Relaxed structures: Hf2Co6B

In Hf2Co6B, every Co atom was replaced by Mn, Fe or Ni. Each began in the structure of Hf2Co6B, and the atoms and the lattice relaxed within its symmetry.

Hf2Co6B (Fm-3m), spin-polarized, relaxed in r2SCAN (VASP):
{"group": "Fm-3m", "cell": {"a": 7.476}, "sites": [["B", "4a", 0, 0, 0], ["Co", "24e", 0, 0, 0.2607], ["Hf", "8c", 0.25, 0.25, 0.25]]}

Hf2Co6B (Fm-3m), spin-polarized, relaxed in vdW-DF2 (VASP):
{"group": "Fm-3m", "cell": {"a": 7.685}, "sites": [["B", "4a", 0, 0, 0], ["Co", "24e", 0, 0, 0.2598], ["Hf", "8c", 0.25, 0.25, 0.25]]}

Hf2Mn6B (Fm-3m), spin-polarized, relaxed in PBEsol (VASP):
{"group": "Fm-3m", "cell": {"a": 7.672}, "sites": [["B", "4a", 0, 0, 0], ["Hf", "8c", 0.25, 0.25, 0.25], ["Mn", "24e", 0, 0, 0.2629]]}

Hf2Mn6B (Fm-3m), spin-polarized, relaxed in vdW-DF2 (VASP):
{"group": "Fm-3m", "cell": {"a": 7.913}, "sites": [["B", "4a", 0, 0, 0], ["Hf", "8c", 0.25, 0.25, 0.25], ["Mn", "24e", 0, 0, 0.2617]]}

Hf2Fe6B (Fm-3m), spin-polarized, relaxed in PBEsol (VASP):
{"group": "Fm-3m", "cell": {"a": 7.487}, "sites": [["B", "4a", 0, 0, 0], ["Fe", "24e", 0, 0, 0.2645], ["Hf", "8c", 0.25, 0.25, 0.25]]}

Hf2Fe6B (Fm-3m), spin-polarized, relaxed in vdW-DF2 (VASP):
{"group": "Fm-3m", "cell": {"a": 7.73}, "sites": [["B", "4a", 0, 0, 0], ["Fe", "24e", 0, 0, 0.2626], ["Hf", "8c", 0.25, 0.25, 0.25]]}

Hf2Ni6B (Fm-3m), unstable to distortion according to a learned potential, relaxed in PBEsol (VASP):
{"group": "Fm-3m", "cell": {"a": 7.533}, "sites": [["B", "4a", 0, 0, 0], ["Hf", "8c", 0.25, 0.25, 0.25], ["Ni", "24e", 0, 0, 0.262]]}

Hf2Ni6B (Fm-3m), unstable to distortion according to a learned potential, relaxed in vdW-DF2 (VASP):
{"group": "Fm-3m", "cell": {"a": 7.797}, "sites": [["B", "4a", 0, 0, 0], ["Hf", "8c", 0.25, 0.25, 0.25], ["Ni", "24e", 0, 0, 0.2595]]}
